Relaxed crystal structures

Cd4Te2SeS (I-42m), relaxed in HSE06+D3:
{"group": "I-42m", "cell": {"a": 6.2, "c": 12.316}, "sites": [["Cd", "8i", 0.2426, 0.2426, 0.387], ["Te", "4d", 0, 0.5, 0.25], ["Se", "2a", 0, 0, 0], ["S", "2b", 0, 0, 0.5]]}

Li2SrGeS4 (I-42m), relaxed in HSE06+D3:
{"group": "I-42m", "cell": {"a": 6.449, "c": 7.616}, "sites": [["Li", "4d", 0, 0.5, 0.25], ["Sr", "2a", 0, 0, 0], ["Ge", "2b", 0, 0, 0.5], ["S", "8i", 0.1982, 0.1982, 0.3356]]}

Li3PS4 (I-42m), relaxed in HSE06+D3:
{"group": "I-42m", "cell": {"a": 5.435, "c": 9.869}, "sites": [["Li", "2a", 0, 0, 0], ["Li", "4d", 0, 0.5, 0.25], ["P", "2b", 0, 0, 0.5], ["S", "8i", 0.2167, 0.2167, 0.3813]]}
